Relaxed surfaces of W5Mo11 (Pm)

Miller indices refer to the conventional cell with roughly a = 6.3 Å, b = 6.3 Å, c = 6.3 Å, beta = 90.0°. A slab's termination, or an adsorbate's site, needn't be the most stable one. Unless it was free, the lattice is the bulk crystal's, which may come from another functional.

A (110) slab (22 Mo and 10 W atoms), relaxed in RPBE with the first 16 atoms held:
32
Lattice="6.3628 0 0 -0.0009 9.0008 0 0 0 21.4948" pbc="T T F"
Mo 1.578 2.249 6.196
W 4.775 2.24 6.219
Mo 3.187 4.48 6.201
W 6.354 4.495 6.223
Mo 1.579 6.735 6.202
Mo 4.773 6.738 6.206
Mo 3.185 8.999 6.205
Mo 6.353 8.992 6.209
W 3.174 2.243 8.374
Mo 6.36 2.242 8.374
Mo 1.587 4.491 8.373
Mo 4.766 4.491 8.374
Mo 3.174 6.739 8.37
W 6.36 6.739 8.37
Mo 1.586 8.991 8.371
W 4.765 8.991 8.37
Mo 1.585 2.244 10.636
Mo 4.766 2.239 10.634
Mo 3.175 4.485 10.631
Mo 6.359 4.493 10.635
Mo 1.587 6.738 10.639
W 4.764 6.741 10.632
Mo 3.174 8.996 10.644
W 6.36 8.99 10.644
W 6.352 2.242 12.786
Mo 3.183 2.252 12.81
Mo 1.585 4.487 12.814
W 4.765 4.491 12.786
W 3.176 6.735 12.79
Mo 6.346 6.733 12.811
Mo 1.585 8.994 12.809
Mo 4.765 8.991 12.804

A (110) slab with O added as an adsorbate (22 Mo, 1 O and 10 W atoms), relaxed in RPBE with the first 16 atoms held:
33
Lattice="6.3628 0 0 -0.0009 9.0008 0 0 0 21.4948" pbc="T T F"
Mo 3.184 2.247 6.199
W 6.352 2.238 6.219
Mo 1.585 4.485 6.194
W 4.766 4.49 6.218
W 3.177 6.736 6.215
Mo 6.348 6.733 6.2
Mo 1.585 8.991 6.199
Mo 4.765 8.988 6.204
Mo 1.587 2.24 8.372
Mo 4.766 2.24 8.372
Mo 3.175 4.487 8.373
Mo 6.36 4.487 8.374
Mo 1.586 6.737 8.373
W 4.765 6.737 8.373
Mo 3.174 8.99 8.371
W 6.361 8.991 8.37
W 3.176 2.24 10.609
Mo 6.36 2.234 10.624
Mo 1.578 4.489 10.644
Mo 4.771 4.497 10.645
W 6.361 6.72 10.611
W 4.765 8.972 10.648
Mo 3.175 6.737 10.652
Mo 1.581 8.977 10.656
Mo 3.178 0.049 12.83
Mo 1.579 2.222 12.817
W 4.782 2.217 12.788
Mo 3.182 4.34 12.779
W 6.352 4.517 12.78
Mo 6.356 8.979 12.767
Mo 1.575 6.714 12.878
Mo 4.784 6.72 12.877
O 3.178 7.364 14.013

A (110) slab with O added as an adsorbate (22 Mo, 1 O and 10 W atoms), relaxed in RPBE with the first 16 atoms held:
33
Lattice="6.3628 0 0 -0.0009 9.0008 0 0 0 21.4948" pbc="T T F"
Mo 3.184 2.247 6.199
W 6.352 2.238 6.219
Mo 1.585 4.485 6.194
W 4.766 4.49 6.218
W 3.177 6.736 6.215
Mo 6.348 6.733 6.2
Mo 1.585 8.991 6.199
Mo 4.765 8.988 6.204
Mo 1.587 2.24 8.372
Mo 4.766 2.24 8.372
Mo 3.175 4.487 8.373
Mo 6.36 4.487 8.374
Mo 1.586 6.737 8.373
W 4.765 6.737 8.373
Mo 3.174 8.99 8.371
W 6.361 8.991 8.37
Mo 0.002 2.217 10.598
W 3.176 2.242 10.647
Mo 1.585 4.473 10.641
Mo 4.767 4.476 10.64
W -0.001 6.736 10.631
Mo 3.173 6.737 10.621
Mo 1.581 8.992 10.66
W 4.773 8.989 10.652
W 6.356 4.475 12.74
Mo 6.355 0.034 12.797
Mo 3.178 4.555 12.833
Mo 1.579 6.703 12.815
Mo 4.769 6.7 12.815
Mo 3.18 8.845 12.769
Mo 1.553 2.236 12.89
W 4.753 2.226 12.866
O 3.22 2.815 14.027

A (110) slab with CO added as an adsorbate (1 C, 22 Mo, 1 O and 10 W atoms), relaxed in RPBE with the first 16 atoms held:
34
Lattice="6.3628 0 0 -0.0009 9.0008 0 0 0 21.4948" pbc="T T F"
Mo 3.184 2.247 6.199
W 6.352 2.238 6.219
Mo 1.585 4.485 6.194
W 4.766 4.49 6.218
W 3.177 6.736 6.215
Mo 6.348 6.733 6.2
Mo 1.585 8.991 6.199
Mo 4.765 8.988 6.204
Mo 1.587 2.24 8.372
Mo 4.766 2.24 8.372
Mo 3.175 4.487 8.373
Mo 6.36 4.487 8.374
Mo 1.586 6.737 8.373
W 4.765 6.737 8.373
Mo 3.174 8.99 8.371
W 6.361 8.991 8.37
Mo 6.35 2.248 10.648
W 3.171 2.256 10.644
Mo 1.59 4.486 10.622
Mo 4.76 4.492 10.562
Mo 1.591 8.989 10.63
W 4.765 8.987 10.627
Mo 3.172 6.723 10.667
W 6.354 6.73 10.658
Mo 0.007 0 12.803
Mo 3.191 0.003 12.801
Mo 1.558 2.166 12.819
W 4.769 2.243 12.776
Mo 4.755 6.734 12.788
Mo 1.561 6.812 12.817
W 0.071 4.491 12.851
Mo 3.247 4.473 12.882
C 1.479 4.563 14.271
O 2.469 4.616 15.04

A (110) slab with CO added as an adsorbate (1 C, 22 Mo, 1 O and 10 W atoms), relaxed in RPBE with the first 16 atoms held:
34
Lattice="6.3628 0 0 -0.0009 9.0008 0 0 0 21.4948" pbc="T T F"
Mo 1.578 2.249 6.196
W 4.775 2.24 6.219
Mo 3.187 4.48 6.201
W 6.354 4.495 6.223
Mo 1.579 6.735 6.202
Mo 4.773 6.738 6.206
Mo 3.185 8.999 6.205
Mo 6.353 8.992 6.209
W 3.174 2.243 8.374
Mo 6.36 2.242 8.374
Mo 1.587 4.491 8.373
Mo 4.766 4.491 8.374
Mo 3.174 6.739 8.37
W 6.36 6.739 8.37
Mo 1.586 8.991 8.371
W 4.765 8.991 8.37
Mo 1.59 2.244 10.624
Mo 4.761 2.239 10.565
Mo 3.172 4.467 10.648
Mo 1.595 6.739 10.625
W 4.763 6.741 10.619
Mo 3.173 0.01 10.663
Mo 6.351 4.484 10.65
W 6.354 8.997 10.661
W 4.754 4.485 12.777
Mo 1.557 4.56 12.827
W 3.178 6.731 12.786
Mo 6.361 6.726 12.809
Mo 1.56 8.923 12.821
Mo 4.744 8.991 12.795
W 0.061 2.239 12.853
Mo 3.239 2.25 12.889
C 1.472 2.187 14.272
O 2.457 2.146 15.048

A (011) slab (22 Mo and 10 W atoms), relaxed in RPBE with the first 16 atoms held:
32
Lattice="6.3613 0 0 0.0009 9.0019 0 0 0 21.4956" pbc="T T F"
Mo 3.187 0.002 6.194
W 6.357 0.007 6.215
Mo 1.579 2.265 6.197
Mo 4.773 2.262 6.203
W 3.185 4.511 6.21
W 6.353 4.51 6.213
Mo 1.579 6.752 6.191
W 4.771 6.76 6.217
Mo 1.587 0.008 8.371
W 4.765 0.008 8.371
Mo 3.174 2.26 8.371
Mo 6.359 2.26 8.371
Mo 1.587 4.509 8.374
Mo 4.766 4.509 8.374
Mo 3.174 6.758 8.375
Mo 6.36 6.758 8.374
W 3.174 0.007 10.641
W 6.36 0.007 10.643
Mo 1.587 2.262 10.641
W 4.765 2.26 10.637
Mo 3.175 4.511 10.633
W 6.361 4.512 10.63
Mo 1.588 6.758 10.64
Mo 4.765 6.761 10.639
Mo 1.584 0.005 12.802
Mo 4.765 0.008 12.799
Mo 3.181 2.263 12.798
Mo 6.35 2.268 12.797
Mo 1.584 4.513 12.808
W 4.763 4.509 12.784
Mo 6.349 6.749 12.797
Mo 3.183 6.756 12.797

A (011) slab with O added as an adsorbate (22 Mo, 1 O and 10 W atoms), relaxed in RPBE with the first 16 atoms held:
33
Lattice="6.3613 0 0 0.0009 9.0019 0 0 0 21.4956" pbc="T T F"
Mo 3.187 0.002 6.194
W 6.357 0.007 6.215
Mo 1.579 2.265 6.197
Mo 4.773 2.262 6.203
W 3.185 4.511 6.21
W 6.353 4.51 6.213
Mo 1.579 6.752 6.191
W 4.771 6.76 6.217
Mo 1.587 0.008 8.371
W 4.765 0.008 8.371
Mo 3.174 2.26 8.371
Mo 6.359 2.26 8.371
Mo 1.587 4.509 8.374
Mo 4.766 4.509 8.374
Mo 3.174 6.758 8.375
Mo 6.36 6.758 8.374
W 3.172 0.008 10.616
W 6.36 0.01 10.636
W 4.766 2.272 10.643
W 0.003 4.529 10.607
Mo 3.177 4.507 10.641
Mo 1.585 2.274 10.654
Mo 1.583 6.756 10.651
Mo 4.773 6.757 10.652
Mo 1.576 0.03 12.814
Mo 4.763 0.038 12.811
Mo 3.173 2.183 12.82
Mo 6.354 2.277 12.761
Mo 6.351 6.711 12.794
Mo 3.183 6.906 12.761
Mo 1.545 4.53 12.887
W 4.75 4.521 12.863
O 3.207 3.896 14.015

A (011) slab with O added as an adsorbate (22 Mo, 1 O and 10 W atoms), relaxed in RPBE with the first 16 atoms held:
33
Lattice="6.3613 0 0 0.0009 9.0019 0 0 0 21.4956" pbc="T T F"
Mo 3.187 0.002 6.194
W 6.357 0.007 6.215
Mo 1.579 2.265 6.197
Mo 4.773 2.262 6.203
W 3.185 4.511 6.21
W 6.353 4.51 6.213
Mo 1.579 6.752 6.191
W 4.771 6.76 6.217
Mo 1.587 0.008 8.371
W 4.765 0.008 8.371
Mo 3.174 2.26 8.371
Mo 6.359 2.26 8.371
Mo 1.587 4.509 8.374
Mo 4.766 4.509 8.374
Mo 3.174 6.758 8.375
Mo 6.36 6.758 8.374
W 4.765 2.246 10.645
Mo 3.175 4.507 10.622
W 6.358 4.51 10.606
W 3.173 8.99 10.608
W 6.36 0.005 10.65
Mo 1.59 2.248 10.653
Mo 1.594 6.758 10.651
Mo 4.762 6.764 10.652
Mo 3.177 2.257 12.762
Mo 6.356 2.331 12.826
Mo 1.582 4.486 12.819
W 4.753 4.484 12.79
Mo 6.355 6.612 12.772
Mo 3.187 6.794 12.788
Mo 1.582 8.991 12.874
Mo 4.763 8.995 12.874
O 6.353 0.643 14.016

A (011) slab with CO added as an adsorbate (1 C, 22 Mo, 1 O and 10 W atoms), relaxed in RPBE with the first 16 atoms held:
34
Lattice="6.3613 0 0 0.0009 9.0019 0 0 0 21.4956" pbc="T T F"
Mo 3.187 0.002 6.194
W 6.357 0.007 6.215
Mo 1.579 2.265 6.197
Mo 4.773 2.262 6.203
W 3.185 4.511 6.21
W 6.353 4.51 6.213
Mo 1.579 6.752 6.191
W 4.771 6.76 6.217
Mo 1.587 0.008 8.371
W 4.765 0.008 8.371
Mo 3.174 2.26 8.371
Mo 6.359 2.26 8.371
Mo 1.587 4.509 8.374
Mo 4.766 4.509 8.374
Mo 3.174 6.758 8.375
Mo 6.36 6.758 8.374
W 3.173 -0.001 10.635
W 6.359 0.012 10.63
Mo 1.591 2.269 10.645
W 4.772 2.267 10.642
W 0.019 4.498 10.577
Mo 3.172 4.512 10.625
Mo 4.778 6.748 10.662
Mo 1.593 6.758 10.668
Mo 4.712 0.011 12.818
Mo 1.538 0.068 12.82
Mo 3.186 2.185 12.802
Mo 0 2.28 12.799
W 4.717 4.502 12.84
Mo 6.352 6.771 12.753
Mo 1.534 4.491 12.859
Mo 3.138 6.859 12.858
C 3.352 4.952 14.204
O 2.37 5.462 14.832

A (10-1) slab (22 Mo and 10 W atoms), relaxed in RPBE with the first 16 atoms held:
32
Lattice="6.3678 0 0 0 8.9966 0 0 0 21.4929" pbc="T T F"
Mo 1.586 2.239 6.199
Mo 4.782 2.239 6.199
Mo 0 4.495 6.205
Mo 3.184 4.507 6.2
W 1.583 6.743 6.207
W 4.784 6.743 6.207
W 0 8.995 6.219
Mo 3.184 8.974 6.194
W 0 2.243 8.366
Mo 3.184 2.243 8.366
Mo 1.593 4.492 8.368
Mo 4.775 4.492 8.368
Mo 0 6.742 8.372
W 3.184 6.742 8.374
Mo 1.593 8.991 8.371
Mo 4.775 8.991 8.371
W 1.595 2.24 10.632
W 4.773 2.24 10.632
W 0 4.493 10.638
Mo 3.184 4.499 10.641
Mo 1.592 6.743 10.632
Mo 4.775 6.743 10.632
Mo 0 8.991 10.641
Mo 3.184 8.983 10.638
Mo 0 2.244 12.804
W 3.184 2.239 12.788
Mo 1.593 4.494 12.802
Mo 4.775 4.494 12.802
W 0 6.738 12.78
Mo 3.184 6.747 12.805
Mo 1.592 8.987 12.802
Mo 4.776 8.987 12.802

A (10-1) slab with O added as an adsorbate (22 Mo, 1 O and 10 W atoms), relaxed in RPBE with the first 16 atoms held:
33
Lattice="6.3678 0 0 0 8.9966 0 0 0 21.4929" pbc="T T F"
Mo 1.586 2.239 6.199
Mo 4.782 2.239 6.199
Mo 0 4.495 6.205
Mo 3.184 4.507 6.2
W 1.583 6.743 6.207
W 4.784 6.743 6.207
W 0 8.995 6.219
Mo 3.184 8.974 6.194
W 0 2.243 8.366
Mo 3.184 2.243 8.366
Mo 1.593 4.492 8.368
Mo 4.775 4.492 8.368
Mo 0 6.742 8.372
W 3.184 6.742 8.374
Mo 1.593 8.991 8.371
Mo 4.775 8.991 8.371
W 1.599 2.243 10.609
W 4.775 2.243 10.621
Mo 3.184 4.516 10.65
W 6.365 4.509 10.643
Mo 1.591 6.741 10.641
Mo 4.773 6.763 10.605
Mo 3.187 8.98 10.649
Mo 6.358 8.986 10.652
Mo 1.588 0.129 12.772
Mo 0.003 2.274 12.803
W 3.191 2.261 12.783
Mo 1.593 4.428 12.819
Mo 4.766 4.506 12.764
Mo 4.769 8.953 12.802
W 0.007 6.754 12.858
Mo 3.219 6.764 12.883
O 1.547 6.154 14.012

A (10-1) slab with O added as an adsorbate (22 Mo, 1 O and 10 W atoms), relaxed in RPBE with the first 16 atoms held:
33
Lattice="6.3678 0 0 0 8.9966 0 0 0 21.4929" pbc="T T F"
Mo 0 2.244 6.205
W 3.184 2.24 6.218
Mo 1.594 4.494 6.207
Mo 4.774 4.494 6.207
W 0 6.74 6.226
Mo 3.184 6.747 6.204
Mo 1.592 8.988 6.206
Mo 4.776 8.988 6.206
W 1.593 2.24 8.374
W 4.774 2.24 8.374
W 0 4.497 8.374
Mo 3.184 4.495 8.374
Mo 1.593 6.742 8.374
Mo 4.775 6.742 8.374
Mo 0 8.987 8.374
Mo 3.184 8.988 8.374
Mo 1.592 0.013 10.645
Mo 4.776 0.013 10.645
W 0 2.266 10.61
Mo 0 6.741 10.621
W 3.184 6.744 10.608
Mo 3.184 2.243 10.655
Mo 1.587 4.486 10.658
Mo 4.78 4.486 10.658
W 0 0.02 12.75
Mo 0 4.462 12.8
Mo 3.184 4.627 12.783
W 1.583 6.767 12.796
W 4.784 6.767 12.795
Mo 3.184 8.933 12.837
Mo 1.573 2.249 12.895
Mo 4.796 2.249 12.894
O 3.184 1.643 14.024

A (10-1) slab with CO added as an adsorbate (1 C, 22 Mo, 1 O and 10 W atoms), relaxed in RPBE with the first 16 atoms held:
34
Lattice="6.3678 0 0 0 8.9966 0 0 0 21.4929" pbc="T T F"
Mo 1.586 2.239 6.199
Mo 4.782 2.239 6.199
Mo 0 4.495 6.205
Mo 3.184 4.507 6.2
W 1.583 6.743 6.207
W 4.784 6.743 6.207
W 0 8.995 6.219
Mo 3.184 8.974 6.194
W 0 2.243 8.366
Mo 3.184 2.243 8.366
Mo 1.593 4.492 8.368
Mo 4.775 4.492 8.368
Mo 0 6.742 8.372
W 3.184 6.742 8.374
Mo 1.593 8.991 8.371
Mo 4.775 8.991 8.371
W 1.596 2.241 10.618
W 4.766 2.241 10.618
Mo 1.597 6.743 10.564
Mo 4.771 6.741 10.62
W 0.008 4.501 10.652
Mo 3.188 4.517 10.658
Mo 0.009 8.982 10.657
Mo 3.189 8.968 10.656
Mo 4.807 0.062 12.813
W 3.181 2.24 12.782
Mo 6.356 2.242 12.801
Mo 4.805 4.423 12.813
Mo 1.617 4.498 12.792
W 6.295 6.737 12.85
Mo 1.616 8.985 12.786
Mo 3.12 6.741 12.884
C 4.883 6.75 14.268
O 3.888 6.746 15.037

A (10-1) slab with CO added as an adsorbate (1 C, 22 Mo, 1 O and 10 W atoms), relaxed in RPBE with the first 16 atoms held:
34
Lattice="6.3678 0 0 0 8.9966 0 0 0 21.4929" pbc="T T F"
Mo 1.586 2.239 6.199
Mo 4.782 2.239 6.199
Mo 0 4.495 6.205
Mo 3.184 4.507 6.2
W 1.583 6.743 6.207
W 4.784 6.743 6.207
W 0 8.995 6.219
Mo 3.184 8.974 6.194
W 0 2.243 8.366
Mo 3.184 2.243 8.366
Mo 1.593 4.492 8.368
Mo 4.775 4.492 8.368
Mo 0 6.742 8.372
W 3.184 6.742 8.374
Mo 1.593 8.991 8.371
Mo 4.775 8.991 8.371
W 1.597 2.242 10.623
W 4.771 2.242 10.623
W 0 4.507 10.645
Mo 3.184 4.493 10.628
Mo 1.607 6.737 10.619
Mo 4.761 6.737 10.619
Mo 0 8.971 10.656
Mo 3.184 8.994 10.652
Mo 1.608 0.019 12.795
Mo 4.759 0.019 12.795
Mo 0 2.247 12.785
W 3.184 2.26 12.791
Mo 1.593 4.483 12.804
Mo 4.775 4.483 12.804
Mo 3.184 6.688 12.776
W 0 6.742 12.886
C 6.366 7.755 14.644
O 6.365 8.228 15.728
